Relaxed surfaces of Mo7N6Pd4V (R3m)

Miller indices refer to the conventional cell with roughly a = 2.8 Å, c = 90.0 Å. A slab's termination, or an adsorbate's site, needn't be the most stable one. Unless it was free, the lattice is the bulk crystal's, which may come from another functional.

A (0001) slab (Mo7N6Pd4V), relaxed in r2SCAN with the first 12 atoms held:
18
Lattice="2.8258 0 0 -1.4129 2.4472 0 0 0 42.3151" pbc="T T F"
Mo 1.413 0.816 12.265
N 0 1.631 13.726
Mo 1.413 0.816 15.083
Pd 0 1.631 17.245
Pd 0 0 19.575
Mo 1.413 0.816 21.743
N 0 0 23.093
Mo 1.413 0.816 24.571
N 0 1.631 26.014
V 1.413 0.816 27.296
N 0 1.631 28.58
Mo 1.413 0.816 30.022
Pd 0 0 7.29
Mo 1.413 0.816 9.445
N 0 0 10.81
N 0 0 31.494
Mo 1.413 0.816 32.855
Pd 0 0 35.012

A (0001) slab (Mo7N6Pd4V), relaxed in r2SCAN with the first 12 atoms held:
18
Lattice="2.8258 0 0 -1.4129 2.4472 0 0 0 42.3196" pbc="T T F"
Mo 1.413 0.816 12.286
N 0 1.631 13.729
V 1.413 0.816 15.011
N 0 1.631 16.295
Mo 1.413 0.816 17.737
N 0 0 19.218
Mo 1.413 0.816 20.566
Pd 0 0 22.74
Pd 0 1.631 25.074
Mo 0 0 27.232
N 0 1.631 28.586
Mo 0 0 30.049
Pd 0 0 7.296
Mo 1.413 0.816 9.453
N 0 0 10.814
N 1.413 0.816 31.502
Mo 0 0 32.869
Pd 1.413 0.816 35.024

A (0001) slab with H added as an adsorbate (HMo49N42Pd28V7), relaxed in r2SCAN with the first 56 atoms held:
127
Lattice="-1.4129 7.3415 0 -7.0644 2.4472 0 0 0 42.3151" pbc="T T F"
Pd 0 0 6.034
Pd -4.239 2.447 6.034
Pd -1.413 2.447 6.034
Pd -5.652 4.894 6.034
Pd -2.826 4.894 6.034
Pd -7.064 7.342 6.034
Pd -4.239 7.342 6.034
Mo -1.413 0.816 8.19
Mo -5.652 3.263 8.19
Mo -2.826 3.263 8.19
Mo -7.064 5.71 8.19
Mo -4.239 5.71 8.19
Mo -1.413 5.71 8.19
Mo -5.652 8.157 8.19
N 0 0 9.551
N -4.239 2.447 9.551
N -1.413 2.447 9.551
N -5.652 4.894 9.551
N -2.826 4.894 9.551
N -7.064 7.342 9.551
N -4.239 7.342 9.551
Mo -1.413 0.816 11.015
Mo -5.652 3.263 11.015
Mo -2.826 3.263 11.015
Mo -7.064 5.71 11.015
Mo -4.239 5.71 11.015
Mo -1.413 5.71 11.015
Mo -5.652 8.157 11.015
N -2.826 1.631 12.476
N -7.064 4.079 12.476
N -4.239 4.079 12.476
N -1.413 4.079 12.476
N -5.652 6.526 12.476
N -2.826 6.526 12.476
N -7.064 8.973 12.476
Mo -1.413 0.816 13.833
Mo -5.652 3.263 13.833
Mo -2.826 3.263 13.833
Mo -7.064 5.71 13.833
Mo -4.239 5.71 13.833
Mo -1.413 5.71 13.833
Mo -5.652 8.157 13.833
Pd -2.826 1.631 15.995
Pd -7.064 4.079 15.995
Pd -4.239 4.079 15.995
Pd -1.413 4.079 15.995
Pd -5.652 6.526 15.995
Pd -2.826 6.526 15.995
Pd -7.064 8.973 15.995
Pd 0 0 18.325
Pd -4.239 2.447 18.325
Pd -1.413 2.447 18.325
Pd -5.652 4.894 18.325
Pd -2.826 4.894 18.325
Pd -7.064 7.342 18.325
Pd -4.239 7.342 18.325
Mo -1.413 0.816 20.495
Mo -5.652 3.263 20.495
Mo -2.826 3.263 20.495
Mo -7.064 5.71 20.494
Mo -4.239 5.71 20.495
Mo -1.413 5.71 20.494
Mo -5.652 8.157 20.494
N 0 0 21.844
N -4.238 2.447 21.844
N -1.413 2.448 21.844
N -5.652 4.894 21.844
N -2.826 4.895 21.844
N -7.064 7.342 21.843
N -4.239 7.341 21.844
Mo -1.413 0.816 23.322
Mo -5.65 3.263 23.323
Mo -2.826 3.264 23.323
Mo -7.063 5.711 23.323
Mo -4.239 5.709 23.323
Mo -1.413 5.709 23.323
Mo -5.653 8.158 23.323
N -2.826 1.632 24.765
N -7.063 4.079 24.765
N -4.239 4.079 24.769
N -1.413 4.078 24.768
N -5.651 6.526 24.768
N -2.826 6.525 24.765
N -7.065 8.973 24.768
V -1.413 0.816 26.047
V -5.651 3.263 26.05
V -2.826 3.263 26.05
V -7.064 5.71 26.05
V -4.238 5.71 26.05
V -1.413 5.71 26.05
V -5.652 8.157 26.05
N -2.823 1.629 27.325
N -7.068 4.077 27.325
N -4.239 4.079 27.338
N -1.414 4.08 27.334
N -5.652 6.524 27.334
N -2.825 6.53 27.325
N -7.062 8.973 27.334
Mo -1.413 0.816 28.777
Mo -5.664 3.264 28.776
Mo -2.82 3.252 28.776
Mo -7.076 5.699 28.775
Mo -4.232 5.721 28.776
Mo -1.417 5.726 28.775
Mo -5.636 8.153 28.775
N -4.245 2.447 30.243
N -5.649 4.9 30.243
N -2.822 4.889 30.243
N -7.064 7.342 30.232
N -0.003 0.002 30.261
N -1.412 2.443 30.261
N -4.236 7.344 30.261
Mo -1.413 0.816 31.621
Mo -5.644 3.269 31.605
Mo -2.834 3.266 31.605
Mo -7.057 5.72 31.602
Mo -4.237 5.701 31.605
Mo -1.407 5.699 31.602
Mo -5.664 8.158 31.602
Pd -0.008 0.008 33.794
Pd -4.252 2.445 33.76
Pd -1.416 2.436 33.794
Pd -5.647 4.907 33.76
Pd -2.817 4.884 33.76
Pd -7.064 7.342 33.764
Pd -4.228 7.345 33.794
H -1.413 0.816 34.704

A (0001) slab with H added as an adsorbate (HMo49N42Pd28V7), relaxed in r2SCAN with the first 70 atoms held:
127
Lattice="-1.4129 7.3415 0 -7.0644 2.4472 0 0 0 42.3151" pbc="T T F"
Pd 0 0 6.048
Pd -4.239 2.447 6.048
Pd -1.413 2.447 6.048
Pd -5.652 4.894 6.048
Pd -2.826 4.894 6.048
Pd -7.064 7.342 6.048
Pd -4.239 7.342 6.048
Mo -1.413 0.816 8.206
Mo -5.652 3.263 8.206
Mo -2.826 3.263 8.206
Mo -7.064 5.71 8.206
Mo -4.239 5.71 8.206
Mo -1.413 5.71 8.206
Mo -5.652 8.157 8.206
N 0 0 9.562
N -4.239 2.447 9.562
N -1.413 2.447 9.562
N -5.652 4.894 9.562
N -2.826 4.894 9.562
N -7.064 7.342 9.562
N -4.239 7.342 9.562
Mo -1.413 0.816 11.043
Mo -5.652 3.263 11.043
Mo -2.826 3.263 11.043
Mo -7.064 5.71 11.043
Mo -4.239 5.71 11.043
Mo -1.413 5.71 11.043
Mo -5.652 8.157 11.043
N -2.826 1.631 12.485
N -7.064 4.079 12.485
N -4.239 4.079 12.485
N -1.413 4.079 12.485
N -5.652 6.526 12.485
N -2.826 6.526 12.485
N -7.064 8.973 12.485
V -1.413 0.816 13.769
V -5.652 3.263 13.769
V -2.826 3.263 13.769
V -7.064 5.71 13.769
V -4.239 5.71 13.769
V -1.413 5.71 13.769
V -5.652 8.157 13.769
N -2.826 1.631 15.051
N -7.064 4.079 15.051
N -4.239 4.079 15.051
N -1.413 4.079 15.051
N -5.652 6.526 15.051
N -2.826 6.526 15.051
N -7.064 8.973 15.051
Mo -1.413 0.816 16.494
Mo -5.652 3.263 16.494
Mo -2.826 3.263 16.494
Mo -7.064 5.71 16.494
Mo -4.239 5.71 16.494
Mo -1.413 5.71 16.494
Mo -5.652 8.157 16.494
N 0 0 17.973
N -4.239 2.447 17.973
N -1.413 2.447 17.973
N -5.652 4.894 17.973
N -2.826 4.894 17.973
N -7.064 7.342 17.973
N -4.239 7.342 17.973
Mo -1.413 0.816 19.323
Mo -5.652 3.263 19.323
Mo -2.826 3.263 19.323
Mo -7.064 5.71 19.323
Mo -4.239 5.71 19.323
Mo -1.413 5.71 19.323
Mo -5.652 8.157 19.323
Pd 0 0 21.493
Pd -4.239 2.447 21.493
Pd -1.413 2.447 21.493
Pd -5.652 4.894 21.493
Pd -2.826 4.894 21.493
Pd -7.064 7.342 21.493
Pd -4.239 7.342 21.493
Pd -2.826 1.632 23.823
Pd -7.064 4.078 23.823
Pd -4.239 4.079 23.823
Pd -1.413 4.079 23.823
Pd -5.651 6.526 23.823
Pd -2.826 6.526 23.823
Pd -7.064 8.973 23.823
Mo -1.413 0.816 25.988
Mo -5.651 3.263 25.99
Mo -2.826 3.264 25.99
Mo -7.065 5.711 25.989
Mo -4.239 5.709 25.99
Mo -1.412 5.711 25.989
Mo -5.652 8.156 25.989
N -2.825 1.631 27.341
N -7.065 4.078 27.341
N -4.239 4.079 27.348
N -1.414 4.08 27.346
N -5.653 6.524 27.346
N -2.826 6.526 27.341
N -7.062 8.973 27.346
Mo -1.413 0.816 28.808
Mo -5.656 3.265 28.808
Mo -2.825 3.258 28.808
Mo -7.071 5.704 28.806
Mo -4.234 5.713 28.808
Mo -1.415 5.719 28.806
Mo -5.643 8.155 28.806
N -0.002 0 30.272
N -4.245 2.446 30.26
N -1.412 2.445 30.272
N -5.65 4.901 30.26
N -2.821 4.89 30.26
N -7.064 7.342 30.252
N -4.237 7.343 30.272
Mo -1.413 0.816 31.635
Mo -5.648 3.269 31.626
Mo -2.833 3.263 31.626
Mo -7.059 5.718 31.623
Mo -4.235 5.704 31.626
Mo -1.409 5.701 31.623
Mo -5.661 8.158 31.623
Pd -0.003 0.006 33.811
Pd -4.252 2.447 33.777
Pd -1.417 2.441 33.811
Pd -5.645 4.906 33.777
Pd -2.819 4.883 33.777
Pd -7.064 7.342 33.783
Pd -4.232 7.341 33.811
H -1.413 0.816 34.701

A (0001) slab with H added as an adsorbate (HMo49N42Pd28V7), relaxed in r2SCAN with the first 56 atoms held:
127
Lattice="-1.4129 7.3415 0 -7.0644 2.4472 0 0 0 42.3151" pbc="T T F"
Pd 0 0 6.034
Pd -4.239 2.447 6.034
Pd -1.413 2.447 6.034
Pd -5.652 4.894 6.034
Pd -2.826 4.894 6.034
Pd -7.064 7.342 6.034
Pd -4.239 7.342 6.034
Mo -1.413 0.816 8.19
Mo -5.652 3.263 8.19
Mo -2.826 3.263 8.19
Mo -7.064 5.71 8.19
Mo -4.239 5.71 8.19
Mo -1.413 5.71 8.19
Mo -5.652 8.157 8.19
N 0 0 9.551
N -4.239 2.447 9.551
N -1.413 2.447 9.551
N -5.652 4.894 9.551
N -2.826 4.894 9.551
N -7.064 7.342 9.551
N -4.239 7.342 9.551
Mo -1.413 0.816 11.015
Mo -5.652 3.263 11.015
Mo -2.826 3.263 11.015
Mo -7.064 5.71 11.015
Mo -4.239 5.71 11.015
Mo -1.413 5.71 11.015
Mo -5.652 8.157 11.015
N -2.826 1.631 12.476
N -7.064 4.079 12.476
N -4.239 4.079 12.476
N -1.413 4.079 12.476
N -5.652 6.526 12.476
N -2.826 6.526 12.476
N -7.064 8.973 12.476
Mo -1.413 0.816 13.833
Mo -5.652 3.263 13.833
Mo -2.826 3.263 13.833
Mo -7.064 5.71 13.833
Mo -4.239 5.71 13.833
Mo -1.413 5.71 13.833
Mo -5.652 8.157 13.833
Pd -2.826 1.631 15.995
Pd -7.064 4.079 15.995
Pd -4.239 4.079 15.995
Pd -1.413 4.079 15.995
Pd -5.652 6.526 15.995
Pd -2.826 6.526 15.995
Pd -7.064 8.973 15.995
Pd 0 0 18.325
Pd -4.239 2.447 18.325
Pd -1.413 2.447 18.325
Pd -5.652 4.894 18.325
Pd -2.826 4.894 18.325
Pd -7.064 7.342 18.325
Pd -4.239 7.342 18.325
Mo -1.413 0.816 20.494
Mo -5.652 3.263 20.494
Mo -2.826 3.263 20.494
Mo -7.065 5.71 20.494
Mo -4.238 5.71 20.494
Mo -1.413 5.71 20.494
Mo -5.652 8.157 20.494
N 0 0 21.843
N -4.239 2.447 21.844
N -1.413 2.447 21.844
N -5.652 4.894 21.843
N -2.826 4.895 21.843
N -7.064 7.341 21.843
N -4.239 7.341 21.844
Mo -1.413 0.816 23.322
Mo -5.651 3.264 23.322
Mo -2.826 3.263 23.322
Mo -7.063 5.709 23.322
Mo -4.24 5.71 23.322
Mo -1.413 5.71 23.321
Mo -5.652 8.157 23.322
N -2.826 1.631 24.766
N -7.064 4.079 24.768
N -4.239 4.079 24.768
N -1.412 4.078 24.765
N -5.652 6.525 24.768
N -2.826 6.525 24.765
N -7.064 8.974 24.765
V -1.413 0.816 26.049
V -2.826 3.262 26.049
V -1.413 5.71 26.048
V -5.651 8.157 26.049
V -5.651 3.264 26.05
V -7.064 5.709 26.05
V -4.239 5.71 26.05
N -2.826 1.631 27.324
N -7.065 4.079 27.336
N -4.239 4.078 27.336
N -1.417 4.08 27.325
N -5.65 6.526 27.336
N -2.823 6.529 27.325
N -7.063 8.969 27.325
Mo -1.421 0.813 28.776
Mo -5.649 3.244 28.775
Mo -2.82 3.257 28.776
Mo -7.082 5.718 28.775
Mo -4.223 5.721 28.775
Mo -1.413 5.71 28.774
Mo -5.65 8.165 28.776
N -5.652 4.894 30.223
N -2.817 4.888 30.247
N -1.423 7.337 30.247
N -7.063 7.353 30.247
N -4.239 2.449 30.259
N -1.411 2.446 30.259
N -4.24 7.34 30.259
Mo -1.408 0.812 31.613
Mo -5.664 3.275 31.595
Mo -2.825 3.269 31.613
Mo -7.047 5.715 31.595
Mo -4.243 5.693 31.595
Mo -1.413 5.71 31.619
Mo -5.657 8.155 31.613
Pd -7.049 2.442 33.764
Pd -4.222 2.439 33.789
Pd -1.428 2.437 33.789
Pd -5.652 4.894 33.757
Pd -2.829 4.91 33.764
Pd -7.077 7.331 33.764
Pd -4.24 7.36 33.789
H -2.826 1.631 34.728

A (0001) slab with S added as an adsorbate (Mo49N42Pd28SV7), relaxed in r2SCAN with the first 56 atoms held:
127
Lattice="-1.4129 7.3415 0 -7.0644 2.4472 0 0 0 42.3151" pbc="T T F"
Pd 0 0 6.034
Pd -4.239 2.447 6.034
Pd -1.413 2.447 6.034
Pd -5.652 4.894 6.034
Pd -2.826 4.894 6.034
Pd -7.064 7.342 6.034
Pd -4.239 7.342 6.034
Mo -1.413 0.816 8.19
Mo -5.652 3.263 8.19
Mo -2.826 3.263 8.19
Mo -7.064 5.71 8.19
Mo -4.239 5.71 8.19
Mo -1.413 5.71 8.19
Mo -5.652 8.157 8.19
N 0 0 9.551
N -4.239 2.447 9.551
N -1.413 2.447 9.551
N -5.652 4.894 9.551
N -2.826 4.894 9.551
N -7.064 7.342 9.551
N -4.239 7.342 9.551
Mo -1.413 0.816 11.015
Mo -5.652 3.263 11.015
Mo -2.826 3.263 11.015
Mo -7.064 5.71 11.015
Mo -4.239 5.71 11.015
Mo -1.413 5.71 11.015
Mo -5.652 8.157 11.015
N -2.826 1.631 12.476
N -7.064 4.079 12.476
N -4.239 4.079 12.476
N -1.413 4.079 12.476
N -5.652 6.526 12.476
N -2.826 6.526 12.476
N -7.064 8.973 12.476
Mo -1.413 0.816 13.833
Mo -5.652 3.263 13.833
Mo -2.826 3.263 13.833
Mo -7.064 5.71 13.833
Mo -4.239 5.71 13.833
Mo -1.413 5.71 13.833
Mo -5.652 8.157 13.833
Pd -2.826 1.631 15.995
Pd -7.064 4.079 15.995
Pd -4.239 4.079 15.995
Pd -1.413 4.079 15.995
Pd -5.652 6.526 15.995
Pd -2.826 6.526 15.995
Pd -7.064 8.973 15.995
Pd 0 0 18.325
Pd -4.239 2.447 18.325
Pd -1.413 2.447 18.325
Pd -5.652 4.894 18.325
Pd -2.826 4.894 18.325
Pd -7.064 7.342 18.325
Pd -4.239 7.342 18.325
Mo -1.413 0.816 20.495
Mo -5.651 3.263 20.495
Mo -2.826 3.263 20.495
Mo -7.065 5.71 20.495
Mo -4.239 5.71 20.495
Mo -1.413 5.71 20.495
Mo -5.651 8.157 20.495
N -7.064 2.447 21.844
N -4.239 2.447 21.845
N -1.413 2.447 21.845
N -5.652 4.894 21.843
N -2.826 4.895 21.844
N -7.065 7.341 21.844
N -4.238 7.341 21.845
Mo -1.412 0.815 23.323
Mo -5.651 3.265 23.323
Mo -2.826 3.264 23.323
Mo -7.063 5.709 23.323
Mo -4.24 5.709 23.323
Mo -1.413 5.71 23.322
Mo -5.652 8.157 23.323
N -2.826 1.631 24.765
N -7.064 4.079 24.77
N -4.239 4.079 24.77
N -1.412 4.078 24.767
N -5.652 6.525 24.77
N -2.827 6.525 24.767
N -7.065 8.974 24.767
V -1.413 0.816 26.05
V -2.826 3.263 26.05
V -1.413 5.71 26.049
V -5.651 8.157 26.05
V -5.652 3.263 26.05
V -7.064 5.71 26.05
V -4.239 5.71 26.05
N -2.826 1.631 27.32
N -7.067 4.08 27.336
N -4.238 4.076 27.336
N -1.418 4.08 27.328
N -5.649 6.527 27.336
N -2.822 6.53 27.328
N -7.063 8.967 27.328
Mo -1.424 0.823 28.778
Mo -5.648 3.244 28.773
Mo -2.826 3.249 28.778
Mo -7.083 5.716 28.773
Mo -4.224 5.723 28.773
Mo -1.413 5.71 28.777
Mo -5.64 8.164 28.778
N -5.652 4.894 30.21
N -4.239 2.45 30.263
N -1.41 2.446 30.263
N -2.816 4.881 30.252
N -4.241 7.34 30.263
N -1.429 7.34 30.252
N -7.058 7.357 30.252
Mo -1.407 0.808 31.624
Mo -5.668 3.283 31.587
Mo -2.822 3.272 31.624
Mo -7.038 5.714 31.587
Mo -4.248 5.685 31.587
Mo -1.413 5.71 31.614
Mo -5.661 8.156 31.624
Pd -7.035 2.442 33.771
Pd -4.208 2.42 33.788
Pd -1.451 2.434 33.788
Pd -5.652 4.894 33.757
Pd -2.836 4.923 33.771
Pd -7.084 7.318 33.771
Pd -4.231 7.381 33.788
S -2.826 1.631 35.519

A (0001) slab with S added as an adsorbate (Mo49N42Pd28SV7), relaxed in r2SCAN with the first 70 atoms held:
127
Lattice="-1.4129 7.3415 0 -7.0644 2.4472 0 0 0 42.3151" pbc="T T F"
Pd 0 0 6.048
Pd -4.239 2.447 6.048
Pd -1.413 2.447 6.048
Pd -5.652 4.894 6.048
Pd -2.826 4.894 6.048
Pd -7.064 7.342 6.048
Pd -4.239 7.342 6.048
Mo -1.413 0.816 8.206
Mo -5.652 3.263 8.206
Mo -2.826 3.263 8.206
Mo -7.064 5.71 8.206
Mo -4.239 5.71 8.206
Mo -1.413 5.71 8.206
Mo -5.652 8.157 8.206
N 0 0 9.562
N -4.239 2.447 9.562
N -1.413 2.447 9.562
N -5.652 4.894 9.562
N -2.826 4.894 9.562
N -7.064 7.342 9.562
N -4.239 7.342 9.562
Mo -1.413 0.816 11.043
Mo -5.652 3.263 11.043
Mo -2.826 3.263 11.043
Mo -7.064 5.71 11.043
Mo -4.239 5.71 11.043
Mo -1.413 5.71 11.043
Mo -5.652 8.157 11.043
N -2.826 1.631 12.485
N -7.064 4.079 12.485
N -4.239 4.079 12.485
N -1.413 4.079 12.485
N -5.652 6.526 12.485
N -2.826 6.526 12.485
N -7.064 8.973 12.485
V -1.413 0.816 13.769
V -5.652 3.263 13.769
V -2.826 3.263 13.769
V -7.064 5.71 13.769
V -4.239 5.71 13.769
V -1.413 5.71 13.769
V -5.652 8.157 13.769
N -2.826 1.631 15.051
N -7.064 4.079 15.051
N -4.239 4.079 15.051
N -1.413 4.079 15.051
N -5.652 6.526 15.051
N -2.826 6.526 15.051
N -7.064 8.973 15.051
Mo -1.413 0.816 16.494
Mo -5.652 3.263 16.494
Mo -2.826 3.263 16.494
Mo -7.064 5.71 16.494
Mo -4.239 5.71 16.494
Mo -1.413 5.71 16.494
Mo -5.652 8.157 16.494
N 0 0 17.973
N -4.239 2.447 17.973
N -1.413 2.447 17.973
N -5.652 4.894 17.973
N -2.826 4.894 17.973
N -7.064 7.342 17.973
N -4.239 7.342 17.973
Mo -1.413 0.816 19.323
Mo -5.652 3.263 19.323
Mo -2.826 3.263 19.323
Mo -7.064 5.71 19.323
Mo -4.239 5.71 19.323
Mo -1.413 5.71 19.323
Mo -5.652 8.157 19.323
Pd 0 0 21.493
Pd -4.238 2.447 21.492
Pd -1.413 2.447 21.492
Pd -5.652 4.894 21.492
Pd -2.826 4.894 21.493
Pd -7.064 7.341 21.493
Pd -4.239 7.342 21.492
Pd -2.826 1.631 23.821
Pd -7.064 4.079 23.822
Pd -4.239 4.079 23.822
Pd -1.413 4.078 23.821
Pd -5.651 6.526 23.822
Pd -2.826 6.526 23.821
Pd -7.064 8.973 23.821
Mo -1.411 0.817 25.987
Mo -5.652 3.265 25.989
Mo -2.828 3.264 25.987
Mo -7.062 5.71 25.989
Mo -4.24 5.708 25.989
Mo -1.413 5.71 25.983
Mo -5.652 8.155 25.987
N -2.826 1.631 27.333
N -7.064 4.078 27.349
N -4.238 4.079 27.349
N -1.418 4.08 27.339
N -5.652 6.526 27.349
N -2.822 6.529 27.339
N -7.063 8.968 27.339
Mo -1.424 0.822 28.809
Mo -5.648 3.243 28.803
Mo -2.825 3.25 28.809
Mo -7.083 5.717 28.803
Mo -4.223 5.723 28.803
Mo -1.413 5.71 28.806
Mo -5.641 8.164 28.809
N -5.652 4.894 30.223
N -4.239 2.448 30.276
N -1.412 2.447 30.276
N -2.815 4.881 30.266
N -4.239 7.341 30.276
N -1.43 7.339 30.266
N -7.058 7.357 30.266
Mo -1.407 0.808 31.644
Mo -5.668 3.282 31.605
Mo -2.822 3.272 31.644
Mo -7.04 5.715 31.605
Mo -4.247 5.686 31.605
Mo -1.413 5.71 31.631
Mo -5.661 8.156 31.644
Pd -7.032 2.443 33.788
Pd -4.21 2.421 33.808
Pd -1.45 2.435 33.808
Pd -5.652 4.894 33.772
Pd -2.838 4.924 33.788
Pd -7.084 7.316 33.788
Pd -4.231 7.379 33.808
S -2.826 1.631 35.537

A (0001) slab with S added as an adsorbate (Mo49N42Pd28SV7), relaxed in r2SCAN with the first 56 atoms held:
127
Lattice="-1.4129 7.3415 0 -7.0644 2.4472 0 0 0 42.3151" pbc="T T F"
Pd 0 0 6.034
Pd -4.239 2.447 6.034
Pd -1.413 2.447 6.034
Pd -5.652 4.894 6.034
Pd -2.826 4.894 6.034
Pd -7.064 7.342 6.034
Pd -4.239 7.342 6.034
Mo -1.413 0.816 8.19
Mo -5.652 3.263 8.19
Mo -2.826 3.263 8.19
Mo -7.064 5.71 8.19
Mo -4.239 5.71 8.19
Mo -1.413 5.71 8.19
Mo -5.652 8.157 8.19
N 0 0 9.551
N -4.239 2.447 9.551
N -1.413 2.447 9.551
N -5.652 4.894 9.551
N -2.826 4.894 9.551
N -7.064 7.342 9.551
N -4.239 7.342 9.551
Mo -1.413 0.816 11.015
Mo -5.652 3.263 11.015
Mo -2.826 3.263 11.015
Mo -7.064 5.71 11.015
Mo -4.239 5.71 11.015
Mo -1.413 5.71 11.015
Mo -5.652 8.157 11.015
N -2.826 1.631 12.476
N -7.064 4.079 12.476
N -4.239 4.079 12.476
N -1.413 4.079 12.476
N -5.652 6.526 12.476
N -2.826 6.526 12.476
N -7.064 8.973 12.476
Mo -1.413 0.816 13.833
Mo -5.652 3.263 13.833
Mo -2.826 3.263 13.833
Mo -7.064 5.71 13.833
Mo -4.239 5.71 13.833
Mo -1.413 5.71 13.833
Mo -5.652 8.157 13.833
Pd -2.826 1.631 15.995
Pd -7.064 4.079 15.995
Pd -4.239 4.079 15.995
Pd -1.413 4.079 15.995
Pd -5.652 6.526 15.995
Pd -2.826 6.526 15.995
Pd -7.064 8.973 15.995
Pd 0 0 18.325
Pd -4.239 2.447 18.325
Pd -1.413 2.447 18.325
Pd -5.652 4.894 18.325
Pd -2.826 4.894 18.325
Pd -7.064 7.342 18.325
Pd -4.239 7.342 18.325
Mo -1.413 0.815 20.495
Mo -5.652 3.263 20.495
Mo -2.826 3.263 20.495
Mo -7.064 5.71 20.495
Mo -4.238 5.71 20.495
Mo -1.413 5.71 20.495
Mo -5.652 8.157 20.495
N 0 0.001 21.845
N -4.239 2.447 21.844
N -1.413 2.448 21.844
N -5.652 4.894 21.843
N -2.826 4.894 21.845
N -7.064 7.341 21.845
N -4.238 7.341 21.844
Mo -1.414 0.818 23.324
Mo -5.65 3.264 23.323
Mo -2.827 3.261 23.324
Mo -7.064 5.708 23.323
Mo -4.241 5.711 23.323
Mo -1.413 5.71 23.321
Mo -5.649 8.158 23.324
N -2.826 1.631 24.772
N -7.065 4.078 24.769
N -4.238 4.078 24.769
N -1.413 4.077 24.766
N -5.652 6.526 24.769
N -2.827 6.527 24.766
N -7.063 8.973 24.766
V -1.413 5.71 26.043
V -1.415 0.817 26.052
V -5.652 3.263 26.05
V -2.826 3.261 26.052
V -7.064 5.71 26.05
V -4.239 5.71 26.05
V -5.65 8.158 26.052
N -2.826 1.631 27.343
N -7.066 4.081 27.331
N -4.24 4.076 27.331
N -1.407 4.085 27.325
N -5.648 6.526 27.331
N -2.824 6.518 27.325
N -7.072 8.975 27.325
Mo -1.394 0.791 28.778
Mo -5.665 3.255 28.777
Mo -2.814 3.292 28.778
Mo -7.065 5.726 28.777
Mo -4.225 5.703 28.777
Mo -1.413 5.71 28.767
Mo -5.682 8.153 28.778
N -1.41 2.44 30.229
N -4.234 2.453 30.229
N -5.652 4.894 30.249
N -4.246 7.343 30.229
N -7.058 2.447 30.265
N -2.829 4.9 30.265
N -7.067 7.336 30.265
Mo -1.422 0.832 31.6
Mo -2.836 3.247 31.6
Mo -5.646 3.275 31.615
Mo -7.057 5.699 31.615
Mo -4.252 5.709 31.615
Mo -1.413 5.71 31.588
Mo -5.633 8.157 31.6
Pd -4.249 2.444 33.76
Pd -1.41 2.458 33.76
Pd -5.652 4.894 33.769
Pd -2.807 4.894 33.776
Pd -4.231 7.334 33.76
Pd -1.422 7.325 33.776
Pd -7.074 7.357 33.776
S -1.413 5.71 35.487
